Relaxed surfaces of AgGaCd2S4 (P2)

Miller indices refer to the conventional cell with roughly a = 5.7 Å, b = 11.4 Å, c = 5.7 Å, beta = 90.2°. A slab's termination, or an adsorbate's site, needn't be the most stable one. Unless it was free, the lattice is the bulk crystal's, which may come from another functional.

A (120) slab (6 Ag, 12 Cd, 6 Ga and 24 S atoms), relaxed in r2SCAN with the first 16 atoms held:
48
Lattice="5.6127 0 0 -0.0395 16.357 0 0 0 24.8887" pbc="T T F"
S 4.185 6.334 11.286
Ag 5.593 0.386 11.377
S 4.308 2.59 11.366
Ga 5.583 4.472 11.382
Ag 5.573 8.48 11.466
Cd 5.563 12.557 11.478
S 4.173 14.648 11.46
S 4.043 10.473 11.657
S 1.246 4.564 13.261
Cd 2.767 6.585 13.44
S 1.361 0.389 13.475
Cd 2.777 2.46 13.477
Ga 2.757 10.605 13.512
Cd 2.747 14.697 13.509
S 1.348 8.747 13.603
S 1.471 12.463 13.568
S 4.318 2.051 7.123
S 4.174 10.351 7.129
S 4.276 14.763 7.212
S 3.87 6.288 7.469
Ag 5.13 12.512 7.733
Ag 5.137 4.216 7.837
Ga 5.314 0.23 7.877
Cd 5.26 8.333 7.895
Cd 2.898 2.402 9.187
Cd 2.88 10.498 9.217
S 1.428 0.312 9.281
Cd 2.833 14.48 9.275
Ga 2.768 6.354 9.386
S 1.369 12.464 9.441
S 1.378 4.494 9.543
S 1.554 8.264 9.55
S 4.342 6.761 15.438
S 4.204 10.631 15.37
Cd 5.547 0.51 15.536
S 4.259 2.656 15.526
Ga 5.523 8.712 15.452
Ag 0.363 4.62 15.691
S 4.114 14.689 15.728
Ag 0.213 12.734 15.768
Cd 2.389 6.614 17.037
Cd 2.313 10.902 17.013
Ga 2.407 14.825 17.128
Cd 2.444 2.598 17.18
S 1.055 8.778 17.41
S 1.4 0.325 17.709
S 1.356 4.637 17.993
S 1.489 13.006 17.996

A (101) slab (6 Ag, 12 Cd, 6 Ga and 24 S atoms), relaxed in r2SCAN with the first 16 atoms held:
48
Lattice="8.1563 0 0 0 11.329 0 0 0 24.8402" pbc="T T F"
S 6.529 4.051 11.259
Ag 0.405 0.044 11.422
Ga 4.483 0.048 11.422
Ag 0.405 5.586 11.422
Cd 4.483 5.664 11.422
S 2.596 10.13 11.4
S 6.369 10.13 11.444
S 2.436 4.051 11.584
S 4.433 1.4 13.323
S 0.503 7.097 13.425
Ga 2.545 2.759 13.452
Cd 6.623 2.78 13.452
S 4.586 7.097 13.479
Cd 6.623 8.541 13.452
Cd 2.545 8.558 13.452
S 0.656 1.4 13.581
S 2.196 4.052 7.085
S 6.57 10.075 7.167
S 2.102 10.193 7.216
S 6.336 3.91 7.487
Ag 4.36 10.995 7.731
Ag 4.207 5.16 7.888
Cd 0.248 5.261 7.932
Ga 0.215 11.096 7.861
Cd 2.443 2.919 9.236
Cd 2.378 8.622 9.204
S 0.205 1.468 9.35
Cd 6.389 8.611 9.25
Ga 6.403 2.763 9.358
S 4.38 7.134 9.377
S 0.312 7.213 9.469
S 4.529 1.408 9.581
S 2.727 4.147 15.259
Cd 0.622 5.648 15.478
S 6.827 10.146 15.489
Ga 0.61 11.326 15.456
S 6.602 4.154 15.604
S 2.551 10.158 15.567
Ag 4.713 0.31 15.659
Ag 4.645 6.112 15.775
Ga 6.712 2.413 16.944
Cd 2.845 2.393 16.969
Cd 6.757 8.192 17.129
Cd 2.641 8.182 17.164
S 0.508 1.318 17.392
S 0.618 6.883 17.674
S 4.964 1.508 17.936
S 4.705 7.202 18

A (10-1) slab (6 Ag, 12 Cd, 6 Ga and 24 S atoms), relaxed in r2SCAN with the first 16 atoms held:
48
Lattice="8.1291 0 0 0 11.329 0 0 0 24.8802" pbc="T T F"
S 7.81 10.13 11.273
Ga 1.728 2.759 11.427
Cd 5.792 2.78 11.427
S 3.598 4.051 11.411
S 7.987 4.051 11.442
Cd 5.792 8.541 11.427
Cd 1.728 8.558 11.427
S 3.775 10.13 11.58
S 1.763 1.4 13.32
Ga 3.659 0.048 13.463
Ag 7.723 0.044 13.463
Ag 7.723 5.586 13.463
Cd 3.659 5.664 13.463
S 1.6 7.097 13.464
S 5.718 7.097 13.462
S 5.555 1.4 13.607
S 3.9 10.138 6.878
S 4.189 3.946 7.017
S 7.885 4.188 7.271
S 7.961 10.31 7.438
Ga 6.045 3.098 7.841
Cd 1.96 8.981 7.792
Cd 5.828 8.97 7.827
Cd 1.985 3.164 7.871
Ag 3.83 5.35 9.161
Ag 3.839 10.976 9.216
S 5.963 1.37 9.276
S 1.914 7.062 9.333
Ga 7.93 0.069 9.401
S 5.795 7.035 9.365
Cd 7.93 5.739 9.455
S 1.745 1.345 9.577
S 3.547 10.061 15.27
S 7.504 4.008 15.435
Ga 5.595 2.776 15.535
S 3.731 4.072 15.517
Cd 5.53 8.455 15.633
S 7.663 9.983 15.555
Cd 1.587 2.732 15.663
Cd 1.614 8.385 15.685
Ga 7.601 0.378 16.922
Ag 3.388 0.447 17.074
Ag 3.65 6.044 17.076
Cd 7.525 5.99 17.096
S 5.685 1.457 17.391
S 1.513 7.017 17.706
S 1.233 1.366 17.78
S 5.605 7.298 17.792
